Relaxed surfaces of BiPa2K3O9 (Cmmm)

Miller indices refer to the conventional cell with roughly a = 18.2 Å, b = 6.1 Å, c = 4.3 Å. A slab's termination, or an adsorbate's site, needn't be the most stable one. Unless it was free, the lattice is the bulk crystal's, which may come from another functional.

A (001) slab (3 Bi, 9 K, 27 O and 6 Pa atoms), relaxed in r2SCAN with the first 15 atoms held:
45
Lattice="6.0688 0 0 3.0344 9.1058 0 0 0 26.3303" pbc="T T F"
O 0 0 12.088
K 3.034 0 12.088
K 6.069 2.919 12.088
O 3.034 3.001 12.088
O 6.069 6.105 12.088
K 3.034 6.187 12.088
Bi 0 0 14.242
O 1.487 1.491 14.242
O 4.582 1.491 14.242
Pa 3.034 3.006 14.242
O 1.517 4.553 14.242
O 4.552 4.553 14.242
Pa 6.069 6.1 14.242
O 4.522 7.614 14.242
O 7.616 7.614 14.242
O 0 0 7.911
K 3.034 0 7.892
O 3.034 2.941 7.896
K 6.069 2.896 7.881
K 3.034 6.209 7.881
O 6.069 6.165 7.896
Bi 0 0 9.945
Pa 3.034 2.999 9.892
O 1.517 4.553 9.904
O 4.552 4.553 9.904
Pa 6.069 6.107 9.892
O 1.485 1.49 10.018
O 4.583 1.49 10.018
O 4.52 7.616 10.018
O 7.618 7.616 10.018
O 0 0 16.385
K 3.034 0 16.423
K 6.069 2.948 16.372
O 3.034 3.129 16.43
O 6.069 5.977 16.43
K 3.034 6.158 16.372
Bi 0 0 18.461
O 1.591 1.583 18.487
O 4.478 1.583 18.487
Pa 3.034 3.032 18.549
Pa 6.069 6.073 18.549
O 4.625 7.523 18.487
O 7.513 7.523 18.487
O 1.517 4.553 18.692
O 4.552 4.553 18.692

A (100) slab (4 Bi, 12 K, 36 O and 8 Pa atoms), relaxed in r2SCAN:
60
Lattice="4.3081 0 0 0 12.1377 0 0 0 33.7716" pbc="T T F"
O 2.154 0.145 7.446
Bi 0 12.081 7.806
K 2.154 3.052 7.973
O 0 1.601 9.022
O 0 4.424 9.337
O 0 10.809 9.405
O 0 7.569 9.571
K 2.154 6.083 10.339
O 2.154 2.932 10.746
Pa 0 3.041 10.773
Pa 0 9.088 10.782
K 2.154 12.107 10.784
O 2.154 9.186 10.905
O 0 1.467 12.277
O 0 10.595 12.345
O 0 4.537 12.371
O 0 7.597 12.426
O 2.154 -0.001 13.878
Pa 0 6.064 13.883
K 2.154 9.071 13.945
Pa 0 12.124 13.876
K 2.154 3.048 13.968
O 2.154 6.047 13.96
O 0 1.536 15.376
O 0 4.503 15.398
O 0 7.611 15.412
O 0 10.601 15.394
Bi 0 3.022 16.886
O 2.154 2.989 16.886
K 2.154 6.072 16.886
Bi 0 9.099 16.886
O 2.154 9.135 16.886
K 2.154 12.12 16.886
O 0 1.536 18.395
O 0 4.503 18.373
O 0 7.611 18.36
O 0 10.601 18.378
K 2.154 3.048 19.804
O 2.154 6.047 19.811
K 2.154 9.071 19.826
O 2.154 -0.001 19.894
Pa 0 6.064 19.888
Pa 0 12.124 19.896
O 0 7.597 21.346
O 0 4.537 21.401
O 0 10.595 21.427
O 0 1.467 21.494
O 2.154 9.186 22.867
O 2.154 2.932 23.026
Pa 0 3.041 22.999
Pa 0 9.088 22.99
K 2.154 12.107 22.988
K 2.154 6.083 23.433
O 0 7.569 24.201
O 0 4.424 24.434
O 0 10.809 24.366
O 0 1.601 24.749
K 2.154 3.052 25.798
Bi 0 12.081 25.966
O 2.154 0.145 26.325

A (100) slab (4 Bi, 12 K, 36 O and 8 Pa atoms), relaxed in r2SCAN:
60
Lattice="4.3081 0 0 0 12.1377 0 0 0 33.7716" pbc="T T F"
O 2.154 0.126 7.329
Bi 0 12.094 7.801
K 2.154 3.12 7.974
O 0 1.634 8.957
O 0 4.448 9.369
O 0 10.842 9.39
O 0 7.594 9.53
K 2.154 6.109 10.381
O 2.154 2.924 10.722
Pa 0 3.038 10.775
Pa 0 9.08 10.779
K 2.154 12.093 10.816
O 2.154 9.16 10.906
O 0 1.438 12.245
O 0 10.585 12.348
O 0 4.505 12.389
O 0 7.57 12.402
O 2.154 6.044 13.949
Pa 0 6.056 13.885
K 2.154 9.056 13.94
Pa 0 12.118 13.874
O 2.154 12.135 13.866
K 2.154 3.051 13.975
O 0 1.533 15.369
O 0 4.5 15.406
O 0 7.615 15.407
O 0 10.602 15.395
Bi 0 3.016 16.886
O 2.154 2.977 16.886
K 2.154 6.068 16.886
Bi 0 9.096 16.886
O 2.154 9.131 16.886
K 2.154 12.115 16.886
O 0 1.533 18.403
O 0 4.5 18.366
O 0 7.615 18.364
O 0 10.602 18.377
K 2.154 3.051 19.797
O 2.154 6.044 19.822
K 2.154 9.056 19.832
Pa 0 6.056 19.887
Pa 0 12.118 19.898
O 2.154 12.135 19.905
O 0 4.505 21.383
O 0 7.57 21.369
O 0 10.585 21.423
O 0 1.438 21.527
O 2.154 9.16 22.865
O 2.154 2.924 23.049
Pa 0 3.038 22.996
Pa 0 9.08 22.992
K 2.154 12.093 22.955
K 2.154 6.109 23.39
O 0 7.594 24.241
O 0 4.448 24.402
O 0 10.842 24.382
O 0 1.634 24.815
K 2.154 3.12 25.798
Bi 0 12.094 25.971
O 2.154 0.126 26.442

A (310) slab (3 Bi, 9 K, 27 O and 6 Pa atoms), relaxed in r2SCAN with the first 15 atoms held:
45
Lattice="4.3081 0 0 0 12.8758 0 0 0 26.3965" pbc="T T F"
K 2.154 2.23 12.072
O 0 4.291 12.115
O 0 0.002 12.154
K 2.154 6.44 12.154
O 0 8.588 12.194
K 2.154 10.649 12.237
O 0 2.147 14.3
Pa 0 4.314 14.28
O 2.154 4.317 14.276
O 0 6.479 14.303
Bi 0 8.585 14.3
O 2.154 8.585 14.3
O 0 10.691 14.298
Pa 0 12.856 14.321
O 2.154 12.853 14.325
K 2.154 10.696 7.904
K 2.154 2.349 7.988
O 0 4.288 7.972
K 2.154 6.275 7.993
O 0 8.591 8.002
O 0 12.825 7.973
Pa 0 0.027 9.965
Bi 0 4.303 9.994
Pa 0 8.556 9.998
O 0 10.732 10.026
O 2.154 0.058 10.062
O 0 2.188 10.075
O 2.154 4.296 10.082
O 0 6.403 10.088
O 2.154 8.548 10.107
K 2.154 6.516 16.303
O 0 8.49 16.437
O 0 0.001 16.496
O 0 4.414 16.49
K 2.154 10.744 16.462
K 2.154 2.041 16.566
O 0 2.295 18.517
Pa 0 8.578 18.536
O 0 10.584 18.512
Pa 0 4.303 18.588
O 2.154 8.547 18.586
Bi 0 12.866 18.593
O 2.154 -0.001 18.69
O 2.154 4.327 18.662
O 0 6.45 18.732

A (310) slab (3 Bi, 9 K, 27 O and 6 Pa atoms), relaxed in r2SCAN with the first 15 atoms held:
45
Lattice="4.3081 0 0 0 12.8758 0 0 0 26.3965" pbc="T T F"
K 2.154 2.23 12.072
O 0 4.291 12.115
O 0 0.002 12.154
K 2.154 6.44 12.154
O 0 8.588 12.194
K 2.154 10.649 12.237
O 0 2.147 14.3
Pa 0 4.314 14.28
O 2.154 4.317 14.276
O 0 6.479 14.303
Bi 0 8.585 14.3
O 2.154 8.585 14.3
O 0 10.691 14.298
Pa 0 12.856 14.321
O 2.154 12.853 14.325
K 2.154 10.702 7.907
K 2.154 2.339 7.974
O 0 4.297 7.962
K 2.154 6.285 7.985
O 0 8.584 7.994
O 0 12.844 7.955
Pa 0 0.028 9.95
O 2.154 0.04 10.026
Bi 0 4.302 9.985
Pa 0 8.556 9.991
O 0 10.731 10.017
O 0 2.196 10.077
O 2.154 4.297 10.081
O 0 6.398 10.092
O 2.154 8.564 10.075
K 2.154 6.516 16.3
O 0 8.503 16.45
K 2.154 10.722 16.434
O 0 0.001 16.519
K 2.154 2.059 16.548
O 0 4.397 16.506
O 0 2.276 18.537
Pa 0 8.585 18.542
O 0 10.604 18.532
Pa 0 4.299 18.595
O 2.154 8.557 18.59
Bi 0 12.868 18.592
O 2.154 4.319 18.668
O 0 6.451 18.726
O 2.154 0.006 18.787

A (210) slab (5 Bi, 15 K, 45 O and 10 Pa atoms), relaxed in r2SCAN with the first 27 atoms held:
75
Lattice="4.3081 0 0 0 21.8857 0 0 0 28.2352" pbc="T T F"
O 0 8.844 11.959
O 0 19.82 12.009
Bi 0 0 12.42
O 2.154 0 12.42
K 2.154 10.943 12.42
O 0 2.066 12.83
O 0 13.042 12.88
Pa 0 4.184 13.278
O 2.154 4.18 13.28
K 2.154 15.054 13.326
O 0 6.313 13.682
O 0 17.256 13.682
K 2.154 19.457 14.038
Pa 0 8.442 14.087
O 2.154 8.446 14.084
O 0 10.56 14.534
O 0 21.469 14.484
K 2.154 1.683 14.945
Bi 0 12.626 14.945
O 2.154 12.626 14.945
O 0 3.782 15.405
O 0 14.691 15.355
Pa 0 16.81 15.803
O 2.154 16.806 15.805
K 2.154 5.794 15.851
O 0 7.996 16.207
O 0 18.939 16.207
O 0 20.81 7.892
O 2.154 0.898 8.228
Pa 0 0.795 8.272
K 2.154 12.014 8.402
O 0 3.033 8.488
O 0 13.836 8.75
Pa 0 5.02 9.04
O 2.154 5.061 8.995
K 2.154 15.982 9.096
O 0 7.052 9.442
K 2.154 19.867 9.412
O 2.154 9.298 9.598
O 0 17.889 9.556
Bi 0 9.198 9.922
O 0 11.288 10.148
O 0 0.592 10.38
Pa 0 13.455 10.728
K 2.154 2.353 10.845
O 2.154 13.357 10.755
O 0 4.611 11.097
O 0 15.524 11.238
K 2.154 6.739 11.527
Pa 0 17.695 11.543
O 2.154 17.657 11.568
K 2.154 10.096 16.609
Pa 0 21.102 16.632
O 2.154 21.082 16.569
O 0 1.342 16.975
O 0 12.269 17.035
O 2.154 3.387 17.413
K 2.154 14.275 17.387
Bi 0 3.383 17.485
O 0 5.469 17.697
O 0 16.424 17.971
O 2.154 7.582 18.196
K 2.154 18.714 18.325
Pa 0 7.517 18.366
O 0 20.657 18.584
O 0 9.837 18.683
K 2.154 1.063 19.066
Pa 0 11.802 19.093
O 2.154 11.841 19.118
O 0 2.986 19.466
O 0 13.869 19.572
K 2.154 4.932 19.934
Bi 0 15.914 19.966
O 0 6.865 20.194
O 2.154 16.236 20.182

A (001) slab (6 Bi, 18 K, 54 O and 12 Pa atoms), relaxed in r2SCAN with the first 42 atoms held:
90
Lattice="9.5981 0 0 -3.8373 11.5151 0 0 0 28.4843" pbc="T T F"
O 0 0 12.088
K 2.769 0.923 12.088
O 5.792 1.93 12.088
K -0.959 2.879 12.088
O 1.888 3.828 12.088
K 4.911 4.835 12.088
O -1.919 5.758 12.088
K 0.85 6.68 12.088
O 3.873 7.688 12.088
K -2.878 8.636 12.088
O -0.031 9.585 12.088
K 2.992 10.592 12.088
Bi 0 0 14.242
O 4.799 0 14.242
O 7.713 0.939 14.242
O 0.945 1.882 14.242
Pa 5.787 1.928 14.242
O 3.84 2.879 14.242
Pa 1.892 3.829 14.242
O 6.735 3.875 14.242
O -0.034 4.818 14.242
Bi -1.919 5.758 14.242
O 2.88 5.758 14.242
O 5.794 6.697 14.242
O -0.974 7.64 14.242
Pa 3.868 7.686 14.242
O 1.921 8.636 14.242
Pa -0.026 9.587 14.242
O 4.816 9.633 14.242
O -1.952 10.576 14.242
O 0 0 16.396
K 2.769 0.923 16.396
O 5.792 1.93 16.396
K -0.959 2.879 16.396
O 1.888 3.828 16.396
K 4.911 4.835 16.396
O -1.919 5.758 16.396
K 0.85 6.68 16.396
O 3.873 7.688 16.396
K -2.878 8.636 16.396
O -0.031 9.585 16.396
K 2.992 10.592 16.396
K 1.118 7.027 7.847
K -2.93 8.998 7.832
O 3.77 7.887 7.935
O 0.079 9.472 7.913
K 3.04 10.45 7.884
O 5.57 11.412 7.972
O -0.06 4.781 9.726
O -0.976 7.518 9.715
O 4.972 0.077 9.829
O 2.718 5.602 9.815
O 6.743 3.872 9.903
O 5.868 6.649 9.855
Pa 3.876 7.675 9.885
Pa -0.021 9.617 9.862
Bi 5.75 11.5 9.943
Pa 5.809 1.949 9.967
O 3.866 2.854 9.967
Pa 1.882 3.762 9.952
O 1.887 8.561 10.03
O 7.645 1.033 10.058
O 0.984 1.957 10.084
Bi -1.909 5.733 10.064
O 4.775 9.613 10.112
O -1.966 10.531 10.05
O 6.694 3.855 18.373
O -0.047 4.774 18.434
O 5.726 6.791 18.426
O -0.935 7.715 18.401
Bi -3.827 11.491 18.42
O 3.806 2.804 18.454
Bi 7.668 5.743 18.541
Pa 3.89 7.707 18.518
O 1.948 8.612 18.518
Pa -0.037 9.519 18.533
O 7.787 0.891 18.629
Pa 5.795 1.918 18.599
Pa 1.898 3.859 18.622
O 4.824 9.63 18.581
O 3.053 5.835 18.655
O 0.799 11.36 18.67
O 0.943 1.76 18.77
O -1.978 10.538 18.759
O 5.688 2.129 20.549
O 7.489 5.655 20.513
K 3.037 1.269 20.638
O 1.998 3.715 20.572
K 4.958 4.693 20.601
K -1.011 3.24 20.653

A (210) slab (10 Bi, 30 K, 90 O and 20 Pa atoms), relaxed in r2SCAN:
150
Lattice="8.6162 0 0 0 21.8857 0 0 0 28.185" pbc="T T F"
O 0 3.215 7.927
O 2.289 5.031 7.976
O 6.327 5.031 7.976
O 0 14.24 8.005
Pa 0 5.078 8.207
Pa 4.308 5.146 8.187
K 1.96 16.168 8.278
K 6.656 16.168 8.278
O 0 7.103 8.454
O 4.308 18.279 8.747
O 4.308 7.037 8.825
O 0 18.016 8.777
O 2.073 9.203 8.962
O 6.543 9.203 8.962
Bi 4.308 9.322 9.045
Bi 0 9.236 9.157
K 2.165 20.335 9.227
K 6.451 20.335 9.227
O 0 0.26 9.622
O 4.308 0.357 9.602
O 0 11.285 9.585
O 4.308 11.436 9.562
K 2.022 2.17 9.814
K 6.594 2.17 9.814
Pa 0 13.46 9.801
O 4.308 15.556 9.775
O 2.232 13.53 9.922
O 6.384 13.53 9.922
Pa 4.308 13.466 9.983
O 4.308 4.31 10.059
O 0 4.852 10.31
O 0 15.542 10.462
Pa 4.308 17.708 10.646
K 2.142 6.843 10.712
K 6.475 6.843 10.712
O 2.166 17.652 10.748
O 6.45 17.652 10.748
Pa 0 17.704 10.762
O 0 8.65 11.129
O 4.308 8.922 11.08
O 0 19.779 11.309
O 4.308 19.771 11.346
Bi 4.308 0 11.587
K 2.137 11.003 11.578
K 6.48 11.003 11.578
Bi 0 21.88 11.619
O 2.154 21.877 11.679
O 6.463 21.877 11.679
O 0 2.118 11.96
O 0 13.045 11.969
O 4.308 2.092 12.061
O 4.308 13.195 12.109
Pa 0 4.195 12.428
O 2.159 4.223 12.363
Pa 4.308 4.155 12.364
O 6.457 4.223 12.363
K 2.072 15.063 12.481
K 6.544 15.063 12.481
O 4.308 6.313 12.615
O 4.308 17.005 12.723
O 0 17.287 12.925
O 0 6.305 13.02
O 2.158 8.444 13.209
Pa 4.308 8.442 13.188
O 6.458 8.444 13.209
K 2.154 19.474 13.199
K 6.462 19.474 13.199
Pa 0 8.439 13.304
O 0 10.569 13.551
O 4.308 10.581 13.655
O 0 21.471 13.68
O 4.308 21.538 13.67
Bi 0 12.62 14.041
K 2.154 1.683 14.093
K 6.462 1.683 14.093
O 2.154 12.626 14.093
Bi 4.308 12.632 14.144
O 6.462 12.626 14.093
O 0 3.713 14.515
O 4.308 3.781 14.505
O 0 14.671 14.53
O 4.308 14.683 14.634
Pa 4.308 16.812 14.881
K 2.154 5.778 14.986
K 6.462 5.778 14.986
Pa 0 16.81 14.997
O 2.15 16.807 14.976
O 6.466 16.807 14.976
O 4.308 18.947 15.165
O 4.308 7.965 15.26
O 0 8.246 15.462
O 0 18.939 15.57
K 2.236 10.188 15.704
K 6.38 10.188 15.704
O 2.149 21.028 15.822
O 6.468 21.028 15.822
Pa 0 21.097 15.821
Pa 4.308 21.057 15.757
O 0 1.273 16.124
O 0 12.056 16.076
O 4.308 1.247 16.225
O 4.308 12.206 16.216
O 2.154 3.374 16.506
O 6.462 3.374 16.506
Bi 0 3.366 16.598
Bi 4.308 3.372 16.566
K 2.171 14.249 16.607
K 6.445 14.249 16.607
O 0 5.481 16.839
O 4.308 5.473 16.876
O 0 16.329 17.105
O 4.308 16.601 17.056
Pa 4.308 7.548 17.423
O 2.142 7.6 17.437
O 6.474 7.6 17.437
Pa 0 7.543 17.539
K 2.167 18.408 17.473
K 6.45 18.408 17.473
O 4.308 9.709 17.723
O 4.308 20.399 17.875
O 0 20.941 18.126
Pa 0 11.785 18.202
O 2.076 11.721 18.263
O 6.54 11.721 18.263
K 2.286 1.196 18.371
K 6.331 1.196 18.371
O 0 9.696 18.41
Pa 4.308 11.792 18.384
O 0 3.008 18.583
O 4.308 3.106 18.563
O 0 13.815 18.623
O 4.308 13.967 18.6
K 2.143 4.916 18.958
K 6.473 4.916 18.958
Bi 4.308 16.015 19.028
Bi 0 15.93 19.14
O 2.235 16.049 19.224
O 6.381 16.049 19.224
O 0 6.973 19.438
O 4.308 7.235 19.408
O 0 18.215 19.36
O 4.308 18.148 19.731
K 2.348 9.083 19.908
K 6.268 9.083 19.908
Pa 0 20.105 19.998
Pa 4.308 20.174 19.978
O 4.308 11.012 20.18
O 2.019 20.22 20.209
O 6.597 20.22 20.209
O 4.308 0.151 20.258
